Relaxed point defects in CsDyZnSe3 (Cmcm)

Each is one defect in a periodic cell, named by the atoms that it adds and removes. Nearby atoms may have rearranged, and its site needn't be the most stable one. Unless it was free, the lattice is the bulk crystal's, which may come from another functional.

Dy in place of one Se atom (Cs8Dy9Se23Zn8, charge +5), loosely relaxed in r2SCAN+rVV10:
48
Lattice="6.1774 7.8966 0 4.1183 0 10.8751 10.2957 -7.8966 0" pbc="T T T"
Dy 12.231 -0.055 0.05
Se 14.372 -2.013 0.686
Se 10.159 -1.921 0.674
Se 5.9 -1.875 0.762
Se 8.31 6.168 0.809
Dy 1.694 0.409 2.393
Se 4.239 1.178 2.621
Zn 4.061 -1.39 2.698
Zn 6.525 -0.609 2.695
Se 12.344 0.749 2.75
Se 8.267 0.93 2.709
Cs 10.355 3.445 2.729
Cs 8.127 -4.105 2.796
Zn 14.028 -0.96 2.757
Zn 10.207 -0.706 2.759
Cs 6.311 3.92 2.776
Cs 12.168 -3.896 2.88
Se 8.18 6.451 4.4
Se 5.811 -1.775 4.649
Se 14.41 -1.921 4.85
Se 10.115 -1.851 4.882
Dy 8.191 0.141 5.45
Dy 4.06 0.406 5.415
Dy 12.25 -0.031 5.505
Dy 16.305 -0.047 5.706
Se 12.1 -5.906 5.979
Se 10.248 1.933 6.05
Se 14.347 1.846 6.057
Se 6.131 2.052 6.186
Se 10.186 7.014 7.886
Se 8.114 -0.767 8.125
Zn 10.277 0.728 8.136
Zn 18.375 0.701 8.081
Cs 12.357 4.101 8.103
Cs 10.172 -3.771 8.228
Se 12.251 -0.859 8.19
Se 16.404 -0.916 8.217
Zn 6.056 0.678 8.176
Zn 14.293 0.656 8.186
Cs 8.17 4.05 8.211
Cs 14.275 -3.798 8.305
Se 10.308 1.978 10.224
Se 12.316 -6.144 10.257
Se 14.379 1.871 10.263
Dy 10.039 7.618 10.458
Se 5.859 1.748 10.557
Dy 8.297 0.178 10.683
Dy 12.337 0.041 10.843

Dy in place of one Se atom (Cs8Dy9Se23Zn8, charge -1, atomic moments summing to 1.4 μB), loosely relaxed in r2SCAN+rVV10:
48
Lattice="6.1774 7.8966 0 4.1183 0 10.8751 10.2957 -7.8966 0" pbc="T T T"
Dy 12.353 -0.202 0.008
Dy 8.234 -0.109 0.006
Dy 4.101 -0.095 0.072
Se 8.379 5.796 0.636
Se 10.255 -2.114 0.724
Se 14.285 -2.138 0.66
Se 6.177 -1.958 0.706
Dy 10.315 -5.903 1.577
Zn 1.708 -0.251 2.558
Zn 14.756 -0.237 2.569
Zn 6.182 -0.613 2.749
Se 8.261 0.811 2.718
Se 12.23 0.807 2.671
Se 4.227 0.934 2.677
Zn 10.276 -0.736 2.757
Cs 10.24 3.821 2.846
Cs 6.255 3.859 2.818
Cs 7.973 -4.028 3.09
Cs 12.613 -3.944 3.144
Se 8.181 6.214 4.684
Se 14.516 -1.674 4.755
Se 10.285 -1.875 4.906
Se 6.132 -1.808 4.872
Dy 16.489 0.325 5.035
Dy 4.05 0.072 5.341
Dy 12.396 0.03 5.382
Dy 8.236 0.034 5.468
Se 6.176 1.91 6.129
Se 10.297 1.901 6.107
Se 14.364 1.98 6.13
Se 12.393 -5.894 6.175
Se 10.281 6.974 8.03
Cs 14.463 -3.743 8.124
Se 12.362 -0.881 8.133
Se 16.508 -0.775 8.055
Zn 14.441 0.631 8.145
Se 8.215 -0.859 8.175
Zn 6.108 0.58 8.166
Zn 10.302 0.614 8.166
Zn 18.574 0.612 8.168
Cs 8.192 4.067 8.203
Cs 10.29 -3.858 8.324
Cs 12.356 4.033 8.269
Se 14.428 1.742 10.31
Se 6.096 1.785 10.316
Se 10.303 1.788 10.278
Se 12.428 -6.147 10.375
Dy 10.287 7.299 10.842

Dy in place of one Se atom (Cs8Dy9Se23Zn8, charge -3), loosely relaxed in r2SCAN+rVV10:
48
Lattice="6.1774 7.8966 0 4.1183 0 10.8751 10.2957 -7.8966 0" pbc="T T T"
Dy 4.106 0.102 0.036
Dy 8.305 -0.131 0.104
Dy 12.527 0.144 0.124
Se 13.509 -2.533 0.606
Se 8.051 6.331 0.569
Se 6.086 -1.87 0.683
Zn 14.477 -0.293 2.181
Zn 10.365 -1.09 2.298
Cs 6.078 3.965 2.403
Cs 10.154 3.835 2.595
Se 8.148 0.85 2.735
Se 12.09 0.954 2.734
Zn 2.092 -0.554 2.764
Zn 6.156 -0.617 2.776
Se 4.156 0.897 2.802
Se 10.535 -6.859 2.859
Cs 8.155 -4.161 3.099
Cs 12.387 -4.183 3.385
Se 14.411 -1.647 4.369
Se 10.301 -1.838 4.808
Se 8.231 5.952 4.763
Se 6.144 -1.898 4.857
Dy 8.273 -0.007 5.383
Dy 12.379 0.117 5.363
Dy 16.376 -0.004 5.466
Dy 4.066 -0.094 5.589
Se 6.166 1.866 6.009
Se 10.26 1.942 6.044
Se 14.421 1.842 6.124
Se 12.27 -6.277 6.381
Cs 14.144 -3.708 7.116
Se 16.42 -1.344 8.037
Se 12.182 -0.914 8.092
Zn 6.18 0.715 8.148
Zn 10.291 0.669 8.119
Cs 12.472 4.016 8.146
Cs 8.462 4.1 8.079
Se 8.226 -0.784 8.183
Cs 10.297 -3.933 8.311
Se 4.251 -0.83 8.299
Zn 18.394 0.487 8.66
Zn 14.441 -0.481 9.136
Se 6.302 2.155 10.126
Se 14.459 1.812 10.212
Se 10.403 1.856 10.25
Dy 15.206 -3.011 10.501
Se 13.037 -4.68 10.63
Dy 14.208 -7.264 10.871

Dy in place of one Se atom (Cs8Dy9Se23Zn8, charge +2, atomic moments summing to 0.8 μB), loosely relaxed in r2SCAN+rVV10:
48
Lattice="6.1774 7.8966 0 4.1183 0 10.8751 10.2957 -7.8966 0" pbc="T T T"
Dy 12.25 -0.097 0.032
Se 6.117 -1.882 0.596
Se 10.167 -1.927 0.631
Se 14.358 -1.936 0.648
Se 8.461 6.069 1.01
Cs 10.444 3.398 2.498
Zn 6.356 -0.599 2.602
Dy 1.484 0.36 2.586
Cs 8.236 -4.231 2.704
Zn 10.239 -0.679 2.722
Zn 14.953 -0.371 2.715
Se 12.382 0.683 2.706
Se 8.225 0.888 2.717
Se 4.261 1.084 2.716
Cs 12.324 -3.81 2.751
Cs 6.246 3.944 2.814
Zn 3.798 -1.46 3.003
Se 5.785 -1.87 4.582
Se 8.171 6.304 4.71
Se 10.078 -1.886 4.834
Se 14.32 -1.904 4.798
Dy 12.249 -0.065 5.4
Dy 16.177 -0.037 5.545
Dy 8.155 0.086 5.455
Dy 4.042 0.328 5.506
Se 12.104 -5.937 5.878
Se 10.19 1.895 6.028
Se 14.242 1.896 6.062
Se 6.137 1.999 6.234
Zn 18.333 0.682 8.033
Cs 10.137 -3.769 8.121
Se 12.233 -0.858 8.14
Zn 14.29 0.632 8.14
Zn 10.224 0.692 8.132
Cs 12.271 4.103 8.12
Se 10.184 7.083 8.052
Cs 14.268 -3.773 8.177
Se 16.369 -0.894 8.158
Se 8.099 -0.794 8.177
Zn 6.062 0.693 8.292
Cs 8.153 4.102 8.283
Se 12.19 -6.011 10.146
Se 10.276 1.936 10.225
Se 14.367 1.86 10.21
Se 5.971 1.797 10.557
Dy 20.241 -0.042 10.699
Dy 12.315 0.007 10.816
Dy 8.27 0.092 10.844

Dy in place of one Se atom (Cs8Dy9Se23Zn8, charge +4, atomic moments summing to 0.5 μB), loosely relaxed in r2SCAN+rVV10:
48
Lattice="6.1774 7.8966 0 4.1183 0 10.8751 10.2957 -7.8966 0" pbc="T T T"
Dy 12.221 -0.085 0.036
Se 14.345 -1.998 0.659
Se 10.128 -1.928 0.654
Se 5.902 -1.869 0.769
Se 8.295 6.185 0.831
Dy 1.606 0.356 2.51
Zn 4.02 -1.402 2.731
Zn 10.223 -0.714 2.749
Zn 14.458 -0.696 2.711
Zn 6.492 -0.585 2.704
Se 12.374 0.696 2.728
Se 8.272 0.925 2.715
Se 4.22 1.152 2.66
Cs 10.411 3.419 2.698
Cs 8.193 -4.183 2.767
Cs 12.246 -3.844 2.825
Cs 6.297 3.912 2.764
Se 8.236 6.351 4.476
Se 5.846 -1.791 4.662
Se 14.391 -1.914 4.8
Se 10.105 -1.868 4.872
Dy 12.251 -0.056 5.464
Dy 8.184 0.12 5.459
Dy 4.069 0.359 5.454
Dy 16.262 -0.048 5.622
Se 12.1 -5.922 5.92
Se 10.24 1.918 6.045
Se 14.307 1.849 6.072
Se 6.133 2.034 6.21
Zn 18.341 0.693 8.043
Se 10.181 7.05 7.972
Zn 10.268 0.717 8.136
Cs 12.326 4.11 8.121
Cs 10.151 -3.777 8.184
Se 12.235 -0.872 8.182
Se 16.379 -0.914 8.169
Se 8.11 -0.762 8.151
Zn 14.285 0.636 8.179
Zn 6.048 0.697 8.237
Cs 8.179 4.075 8.216
Cs 14.259 -3.796 8.268
Se 12.232 -6.093 10.192
Se 10.295 1.975 10.224
Se 14.354 1.855 10.257
Dy 20.273 -0.182 10.562
Se 5.88 1.774 10.58
Dy 8.274 0.183 10.724
Dy 12.312 0.033 10.84

Dy in place of one Se atom (Cs8Dy9Se23Zn8, charge -2, atomic moments summing to 0.7 μB), loosely relaxed in r2SCAN+rVV10:
48
Lattice="6.1774 7.8966 0 4.1183 0 10.8751 10.2957 -7.8966 0" pbc="T T T"
Dy 12.355 -0.206 0.005
Dy 8.241 -0.116 0.01
Dy 4.1 -0.097 0.069
Se 8.379 5.804 0.639
Se 10.252 -2.123 0.723
Se 14.288 -2.134 0.654
Se 6.182 -1.97 0.705
Dy 10.309 -5.862 1.602
Zn 1.657 -0.182 2.577
Zn 14.807 -0.18 2.575
Zn 10.277 -0.725 2.747
Zn 6.187 -0.611 2.741
Se 8.261 0.813 2.717
Se 12.222 0.808 2.665
Se 4.248 0.938 2.67
Cs 10.244 3.827 2.839
Cs 6.253 3.885 2.799
Cs 7.976 -4.041 3.074
Cs 12.605 -3.962 3.119
Se 8.181 6.209 4.689
Se 14.516 -1.692 4.755
Se 10.284 -1.883 4.893
Se 6.128 -1.816 4.862
Dy 16.481 0.331 5.043
Dy 4.042 0.081 5.327
Dy 12.403 0.02 5.364
Dy 8.238 0.024 5.466
Se 10.297 1.902 6.099
Se 14.351 1.984 6.142
Se 12.388 -5.899 6.205
Se 6.188 1.905 6.151
Se 10.282 6.965 8.007
Cs 14.462 -3.757 8.13
Se 12.357 -0.897 8.13
Se 16.488 -0.777 8.052
Zn 14.42 0.617 8.147
Se 8.239 -0.871 8.17
Zn 6.119 0.556 8.187
Zn 10.314 0.604 8.153
Zn 18.571 0.595 8.201
Cs 8.196 4.059 8.223
Cs 10.288 -3.873 8.333
Cs 12.352 4.033 8.283
Se 6.096 1.78 10.336
Se 10.31 1.792 10.257
Se 14.421 1.756 10.297
Se 12.423 -6.152 10.409
Dy 10.291 7.314 10.808

Dy in place of one Se atom (Cs8Dy9Se23Zn8, charge -4, atomic moments summing to 0.6 μB), loosely relaxed in r2SCAN+rVV10:
48
Lattice="6.1774 7.8966 0 4.1183 0 10.8751 10.2957 -7.8966 0" pbc="T T T"
Dy 4.095 0.099 0.018
Dy 10.815 -3.24 0.104
Dy 8.341 -0.091 0.088
Dy 12.63 0.073 0.068
Se 13.437 -2.587 0.508
Se 8.068 6.285 0.566
Se 6.097 -1.849 0.666
Zn 14.514 -0.326 2.197
Zn 10.341 -1.104 2.303
Cs 6.02 4.009 2.375
Cs 10.189 3.813 2.562
Zn 2.06 -0.511 2.73
Se 8.124 0.915 2.728
Se 12.135 0.911 2.705
Se 10.559 -6.751 2.778
Zn 6.162 -0.587 2.75
Se 4.15 0.917 2.764
Cs 8.139 -4.108 3.121
Cs 12.464 -4.117 3.51
Se 14.472 -1.589 4.41
Se 8.224 6.005 4.724
Se 6.156 -1.859 4.833
Se 10.31 -1.786 4.871
Dy 8.284 0.034 5.364
Dy 16.412 0.147 5.412
Dy 12.402 0.163 5.36
Dy 4.074 -0.074 5.55
Se 6.17 1.878 6.004
Se 14.419 1.939 6.09
Se 10.258 1.994 6.051
Se 12.369 -6.188 6.378
Cs 14.29 -3.642 7.23
Se 16.478 -1.101 7.9
Se 12.194 -0.873 8.081
Zn 6.159 0.686 8.126
Zn 10.295 0.677 8.107
Cs 8.331 4.126 8.12
Se 8.222 -0.778 8.168
Cs 12.491 3.98 8.199
Se 10.472 6.968 8.215
Cs 10.285 -3.918 8.285
Zn 18.461 0.405 8.588
Zn 14.512 -0.838 9.276
Se 6.22 2.08 10.138
Se 14.498 1.711 10.201
Se 10.369 1.872 10.242
Se 12.764 -4.904 10.666
Dy 14.178 -7.37 10.819

Dy in place of one Cs atom (Cs7Dy9Se24Zn8, charge +2), relaxed in r2SCAN+rVV10:
48
Lattice="6.1774 7.8966 0 4.1183 0 10.8751 10.2957 -7.8966 0" pbc="T T T"
Dy 12.347 -0.075 0.011
Se 10.263 -1.951 0.629
Se 14.425 -1.964 0.631
Se 6.115 -1.935 0.746
Se 8.319 5.924 0.74
Cs 8.2 -4.165 2.713
Cs 12.347 -4.162 2.717
Dy 4.143 -2.37 2.717
Zn 10.335 -0.715 2.713
Zn 14.322 -0.728 2.717
Zn 6.503 -0.486 2.705
Se 4.11 0.611 2.711
Se 12.327 0.815 2.716
Se 16.352 0.862 2.716
Se 8.397 0.957 2.711
Cs 6.136 3.704 2.712
Zn 7.937 7.333 2.721
Se 6.128 -1.921 4.682
Se 8.32 5.923 4.693
Se 14.419 -1.97 4.797
Se 10.26 -1.94 4.804
Dy 12.353 -0.074 5.42
Dy 8.331 0.03 5.437
Dy 16.392 -0.047 5.47
Dy 4.122 0.092 5.551
Se 12.32 -6.071 6.047
Se 14.404 1.82 6.05
Se 6.202 1.859 6.068
Se 10.331 1.857 6.068
Cs 10.299 -3.865 8.126
Se 8.237 -0.894 8.135
Se 16.476 -0.929 8.141
Zn 10.342 0.616 8.14
Zn 14.421 0.603 8.149
Cs 12.383 4.015 8.135
Cs 14.393 -3.85 8.167
Se 12.356 -0.907 8.167
Zn 6.177 0.612 8.155
Zn 18.492 0.596 8.152
Cs 8.239 4.031 8.197
Se 10.304 6.985 8.152
Se 12.344 -6.071 10.233
Se 14.452 1.845 10.228
Se 10.332 1.851 10.249
Se 6.138 1.836 10.256
Dy 8.243 0.088 10.742
Dy 12.451 0.008 10.838
Dy 20.509 -0.029 10.858

Dy in place of one Cs atom (Cs7Dy9Se24Zn8, charge +1, atomic moments summing to 0.7 μB), loosely relaxed in r2SCAN+rVV10:
48
Lattice="6.1774 7.8966 0 4.1183 0 10.8751 10.2957 -7.8966 0" pbc="T T T"
Dy 12.346 -0.064 0.008
Se 10.275 -1.945 0.641
Se 14.417 -1.947 0.64
Se 6.137 -1.923 0.732
Se 8.287 5.925 0.708
Se 10.185 -7.024 2.71
Cs 8.202 -4.155 2.72
Cs 12.362 -4.167 2.734
Zn 10.331 -0.693 2.718
Zn 14.322 -0.697 2.717
Zn 6.525 -0.488 2.707
Se 4.108 0.631 2.709
Se 12.319 0.838 2.713
Se 8.398 0.974 2.71
Cs 6.123 3.706 2.728
Zn 7.911 7.315 2.709
Dy 4.128 -2.341 2.799
Se 6.2 -1.917 4.706
Se 8.237 5.92 4.72
Se 10.278 -1.93 4.8
Se 14.408 -1.946 4.79
Dy 12.35 -0.06 5.423
Dy 8.295 0.021 5.433
Dy 4.122 -0.001 5.476
Dy 16.427 -0.046 5.456
Se 12.34 -6.071 6.053
Se 14.414 1.821 6.063
Se 6.187 1.855 6.075
Se 10.323 1.857 6.075
Cs 10.299 -3.861 8.137
Cs 14.397 -3.864 8.146
Se 8.236 -0.898 8.136
Se 16.482 -0.931 8.143
Zn 10.342 0.605 8.138
Zn 14.427 0.587 8.146
Zn 18.507 0.585 8.139
Cs 12.377 4.035 8.135
Se 12.358 -0.913 8.165
Zn 6.17 0.607 8.15
Cs 8.243 4.04 8.16
Se 10.306 6.974 8.156
Se 12.353 -6.082 10.226
Se 10.324 1.848 10.24
Se 14.439 1.837 10.22
Se 6.15 1.836 10.254
Dy 8.242 0.056 10.768
Dy 12.429 -0.008 10.852
Dy 20.536 -0.047 10.85

Dy in place of one Zn atom (Cs8Dy9Se24Zn7, charge +1), loosely relaxed in r2SCAN+rVV10:
48
Lattice="6.1774 7.8966 0 4.1183 0 10.8751 10.2957 -7.8966 0" pbc="T T T"
Dy 4.079 -0.002 0.015
Se 10.3 -1.915 0.51
Se 6.143 -1.907 0.617
Se 14.436 -1.907 0.62
Se 8.233 5.988 0.627
Se 10.334 -7.041 2.715
Cs 8.277 -4.063 2.714
Cs 12.394 -4.122 2.714
Zn 2.056 -0.665 2.718
Zn 6.059 -0.709 2.721
Zn 14.529 -0.698 2.718
Dy 10.294 -0.455 2.723
Se 4.082 0.845 2.722
Se 7.986 0.912 2.716
Se 12.595 0.921 2.722
Cs 6.141 3.841 2.717
Cs 10.274 3.823 2.71
Se 6.145 -1.924 4.811
Se 14.444 -1.893 4.824
Se 8.23 5.993 4.808
Se 10.313 -1.923 4.933
Dy 4.089 -0.015 5.442
Dy 16.511 0.01 5.421
Dy 8.118 -0.012 5.538
Dy 12.482 0.027 5.528
Se 10.29 1.829 5.967
Se 12.363 -5.992 6.06
Se 6.144 1.885 6.084
Se 14.458 1.911 6.131
Cs 14.427 -3.801 8.138
Se 16.5 -0.854 8.135
Zn 10.262 0.643 8.089
Zn 18.567 0.67 8.134
Cs 8.235 4.082 8.108
Cs 10.301 -3.818 8.222
Se 8.211 -0.871 8.174
Se 12.36 -0.863 8.156
Zn 6.143 0.658 8.18
Zn 14.449 0.659 8.212
Cs 12.343 4.069 8.157
Se 10.294 7.033 8.157
Se 12.401 -5.992 10.229
Se 10.253 1.894 10.174
Se 14.416 1.844 10.335
Se 6.176 1.901 10.251
Dy 12.236 0.021 10.789
Dy 16.593 0.01 10.77
Dy 4.147 -0.011 10.871

Zn in place of one Se atom (Cs8Dy8Se23Zn9, charge +2), relaxed in r2SCAN+rVV10:
48
Lattice="6.1774 7.8966 0 4.1183 0 10.8751 10.2957 -7.8966 0" pbc="T T T"
Dy 4.063 -0.074 0.002
Dy 6.23 7.842 0.002
Se 6.283 -1.901 0.599
Zn 10.363 -1.83 0.592
Se 14.276 -1.848 0.606
Se 8.216 5.94 0.635
Se 10.29 -7.096 2.723
Zn 6.165 -0.752 2.728
Zn 2.049 -0.712 2.735
Zn 14.43 -0.704 2.732
Se 4.13 0.764 2.705
Se 8.22 0.816 2.699
Se 12.365 0.843 2.721
Cs 6.144 3.782 2.725
Cs 10.283 3.804 2.73
Cs 12.415 -4.199 2.816
Cs 8.22 -4.15 2.85
Zn 10.3 -0.41 2.911
Se 10.315 -1.927 4.728
Se 6.174 -1.961 4.813
Se 14.413 -1.922 4.817
Se 8.212 5.957 4.82
Dy 4.109 -0.071 5.427
Dy 16.479 -0.038 5.445
Dy 8.191 -0.063 5.474
Dy 12.391 -0.04 5.502
Se 12.352 -6.048 6.04
Se 6.174 1.821 6.026
Se 10.29 1.811 6.029
Se 14.415 1.852 6.09
Cs 14.463 -3.829 7.894
Cs 10.284 -3.827 8.119
Zn 6.164 0.625 8.137
Zn 10.231 0.621 8.119
Zn 18.607 0.662 8.13
Cs 8.195 4.088 8.056
Cs 12.321 4.055 8.102
Se 8.223 -0.911 8.157
Se 12.361 -0.865 8.233
Zn 14.422 0.65 8.187
Se 10.293 7.012 8.161
Se 16.489 -0.81 8.25
Se 12.537 -5.865 10.187
Se 6.18 1.852 10.233
Se 10.137 1.962 10.173
Se 14.408 1.834 10.315
Dy 12.112 0.253 10.816
Dy 16.728 0.324 10.82

Zn in place of one Se atom (Cs8Dy8Se23Zn9, charge -2), relaxed in r2SCAN+rVV10:
48
Lattice="6.1774 7.8966 0 4.1183 0 10.8751 10.2957 -7.8966 0" pbc="T T T"
Dy 4.081 -0.026 0.073
Dy 16.475 -0.052 0.281
Se 14.36 -1.967 0.569
Se 6.185 -1.886 0.624
Se 10.257 -1.923 0.612
Se 8.307 5.931 0.614
Zn 10.304 -6.635 2.725
Cs 8.108 -4.058 2.696
Cs 12.476 -4.027 2.715
Zn 10.285 -0.66 2.699
Zn 1.8 -0.581 2.736
Zn 6.173 -0.648 2.734
Zn 14.696 -0.573 2.698
Se 8.231 0.846 2.719
Se 12.3 0.797 2.675
Cs 6.174 3.837 2.722
Cs 10.295 3.796 2.716
Se 4.17 0.816 2.76
Se 14.366 -1.951 4.834
Se 6.198 -1.902 4.832
Se 10.263 -1.909 4.792
Se 8.313 5.916 4.849
Dy 16.487 -0.048 5.159
Dy 12.383 -0.045 5.36
Dy 4.087 -0.063 5.474
Dy 8.238 -0.007 5.459
Se 14.421 1.856 6.009
Se 12.354 -6.058 6.061
Se 6.179 1.853 6.103
Se 10.307 1.867 6.069
Cs 10.308 -3.864 8.114
Se 12.347 -0.867 8.137
Se 16.471 -0.859 8.05
Zn 14.441 0.617 8.092
Cs 14.41 -3.842 8.171
Se 8.247 -0.871 8.175
Zn 6.16 0.628 8.211
Zn 10.294 0.626 8.155
Zn 18.537 0.618 8.165
Cs 8.222 4.096 8.17
Cs 12.356 4.077 8.164
Se 10.308 7.051 8.259
Se 10.29 1.867 10.243
Se 14.424 1.856 10.199
Se 12.36 -6.054 10.267
Se 6.17 1.86 10.298
Dy 16.5 -0.076 10.836
Dy 12.36 -0.007 10.854

Zn in place of one Se atom (Cs8Dy8Se23Zn9, charge +1, atomic moments summing to 0.4 μB), relaxed in r2SCAN+rVV10:
48
Lattice="6.1774 7.8966 0 4.1183 0 10.8751 10.2957 -7.8966 0" pbc="T T T"
Dy 4.088 -0.069 0.004
Dy 8.1 0.177 -0.001
Dy 12.51 0.241 0.005
Dy 6.205 7.849 0.015
Zn 10.372 -2.092 0.379
Se 6.28 -1.901 0.63
Se 14.285 -1.868 0.637
Se 8.219 5.949 0.647
Zn 10.292 -0.601 2.555
Se 10.292 -7.091 2.733
Zn 2.048 -0.705 2.746
Zn 6.19 -0.69 2.74
Zn 14.391 -0.657 2.741
Se 4.116 0.78 2.717
Se 8.204 0.875 2.725
Se 12.367 0.892 2.743
Cs 6.133 3.799 2.743
Cs 12.393 -4.169 2.824
Cs 8.243 -4.12 2.822
Cs 10.292 3.806 2.753
Se 10.312 -1.861 4.668
Se 6.189 -1.927 4.823
Se 14.401 -1.896 4.823
Se 8.217 5.971 4.839
Dy 4.122 -0.057 5.44
Dy 8.245 -0.029 5.425
Dy 12.345 -0.006 5.449
Dy 16.464 -0.03 5.462
Se 6.178 1.833 6.049
Se 12.353 -6.05 6.054
Se 10.288 1.864 6.08
Se 14.416 1.873 6.087
Cs 14.442 -3.846 7.925
Cs 10.3 -3.808 8.109
Zn 6.17 0.62 8.147
Cs 8.192 4.08 8.132
Cs 12.343 4.072 8.133
Se 8.238 -0.888 8.153
Se 12.362 -0.846 8.213
Se 16.478 -0.821 8.24
Zn 10.269 0.627 8.152
Zn 14.415 0.653 8.173
Zn 18.566 0.656 8.156
Se 10.284 7.016 8.174
Se 12.465 -5.922 10.229
Se 10.211 1.916 10.236
Se 6.178 1.838 10.252
Se 14.409 1.88 10.28

Zn in place of one Se atom (Cs8Dy8Se23Zn9, charge -1, atomic moments summing to 0.5 μB), loosely relaxed in r2SCAN+rVV10:
48
Lattice="6.1774 7.8966 0 4.1183 0 10.8751 10.2957 -7.8966 0" pbc="T T T"
Dy 4.111 -0.022 0.052
Dy 6.165 7.761 0.114
Se 14.339 -1.966 0.606
Se 6.188 -1.901 0.633
Se 10.264 -1.927 0.612
Se 8.303 5.957 0.656
Zn 10.299 -6.883 2.729
Cs 8.163 -4.104 2.713
Cs 12.421 -4.081 2.735
Zn 6.197 -0.66 2.734
Zn 10.267 -0.676 2.703
Zn 1.962 -0.491 2.73
Zn 14.515 -0.483 2.654
Se 8.234 0.844 2.718
Se 12.26 0.829 2.677
Se 4.21 0.85 2.749
Cs 6.189 3.847 2.721
Cs 10.292 3.813 2.722
Se 14.394 -1.893 4.746
Se 6.2 -1.91 4.827
Se 10.276 -1.91 4.798
Se 8.292 5.97 4.802
Dy 16.495 -0.032 5.296
Dy 4.116 -0.04 5.447
Dy 12.368 -0.028 5.378
Dy 8.239 -0.01 5.453
Se 14.419 1.864 6.029
Se 12.374 -6.041 6.087
Se 6.181 1.861 6.119
Se 10.302 1.872 6.064
Cs 10.303 -3.85 8.135
Se 12.347 -0.868 8.131
Se 16.47 -0.858 8.071
Zn 14.417 0.628 8.112
Cs 14.407 -3.834 8.161
Se 8.243 -0.864 8.179
Zn 6.165 0.626 8.214
Zn 10.296 0.637 8.151
Zn 18.546 0.619 8.172
Cs 8.217 4.077 8.171
Cs 12.364 4.071 8.155
Se 10.308 7.015 8.213
Se 10.297 1.875 10.24
Se 14.421 1.858 10.212
Se 12.378 -6.065 10.279
Se 6.137 1.847 10.319
Dy 16.473 -0.059 10.851
Dy 12.354 -0.013 10.859

Zn in place of one Se atom (Cs8Dy8Se23Zn9, charge -3, atomic moments summing to 0.7 μB), relaxed in r2SCAN+rVV10:
48
Lattice="6.1774 7.8966 0 4.1183 0 10.8751 10.2957 -7.8966 0" pbc="T T T"
Dy 4.068 -0.033 0.066
Dy 16.477 -0.012 0.271
Se 14.349 -1.965 0.57
Se 6.193 -1.894 0.627
Se 10.256 -1.916 0.62
Se 8.316 5.923 0.597
Zn 10.311 -6.654 2.725
Cs 8.153 -4.13 2.697
Cs 12.447 -4.087 2.707
Zn 10.284 -0.655 2.703
Zn 6.18 -0.642 2.73
Zn 14.753 -0.557 2.716
Se 4.198 0.831 2.741
Se 12.277 0.809 2.696
Se 8.23 0.862 2.717
Cs 10.3 3.815 2.718
Cs 6.167 3.882 2.72
Zn 7.925 7.346 2.732
Se 6.204 -1.905 4.819
Se 10.261 -1.911 4.793
Se 14.344 -1.966 4.86
Se 8.323 5.915 4.85
Dy 16.479 -0.016 5.173
Dy 12.396 -0.054 5.366
Dy 8.239 -0.011 5.449
Dy 4.073 -0.056 5.458
Se 12.375 -6.042 6.08
Se 6.192 1.859 6.073
Se 10.303 1.863 6.075
Se 14.379 1.858 6.076
Cs 10.309 -3.888 8.105
Se 16.452 -0.859 8.105
Zn 14.415 0.607 8.132
Cs 14.417 -3.854 8.164
Se 8.26 -0.894 8.158
Se 12.331 -0.894 8.153
Zn 6.178 0.618 8.175
Zn 10.293 0.613 8.154
Zn 18.534 0.616 8.16
Cs 8.222 4.123 8.166
Cs 12.342 4.083 8.176
Se 10.319 7.048 8.207
Se 12.336 -6.035 10.235
Se 6.212 1.866 10.229
Se 10.292 1.862 10.235
Se 14.412 1.861 10.234
Dy 16.521 -0.068 10.854
Dy 12.359 -0.012 10.862

Zn in place of one Cs atom (Cs7Dy8Se24Zn9, charge +1), loosely relaxed in r2SCAN+rVV10:
48
Lattice="6.1774 7.8966 0 4.1183 0 10.8751 10.2957 -7.8966 0" pbc="T T T"
Dy 12.341 -0.151 0.003
Se 10.223 -2.025 0.63
Se 14.463 -2.007 0.616
Se 5.964 -1.931 0.839
Se 8.38 6.015 0.755
Se 10.185 -7.021 2.717
Cs 7.995 -4.187 2.737
Cs 12.304 -4.105 2.717
Zn 4.153 -1.949 2.734
Zn 10.285 -0.791 2.72
Zn 14.373 -0.776 2.708
Zn 1.932 -0.403 2.69
Zn 6.378 -0.402 2.727
Se 12.323 0.691 2.714
Se 8.395 0.911 2.71
Se 4.143 0.951 2.714
Cs 6.361 3.787 2.687
Se 8.462 5.98 4.599
Se 6.043 -1.878 4.664
Se 10.217 -2.007 4.82
Se 14.468 -2.021 4.79
Dy 12.346 -0.16 5.425
Dy 16.441 -0.083 5.432
Dy 8.288 -0.016 5.43
Dy 4.139 0.136 5.494
Se 12.291 -6.06 6.092
Se 14.4 1.745 6.057
Se 10.343 1.788 6.054
Se 6.239 1.896 6.077
Se 16.494 -0.989 8.119
Zn 14.409 0.516 8.146
Zn 10.33 0.574 8.134
Cs 8.3 4.024 8.147
Cs 12.387 4.003 8.101
Se 10.321 7.004 8.141
Cs 10.24 -3.91 8.195
Cs 14.383 -3.885 8.172
Se 12.329 -0.983 8.18
Se 8.219 -0.889 8.154
Zn 6.182 0.626 8.152
Zn 18.501 0.561 8.168
Se 10.362 1.843 10.22
Se 14.424 1.752 10.22
Se 6.128 1.886 10.233
Se 12.323 -6.111 10.254
Dy 8.23 0.117 10.807
Dy 12.4 -0.058 10.871
Dy 10.262 7.847 10.869
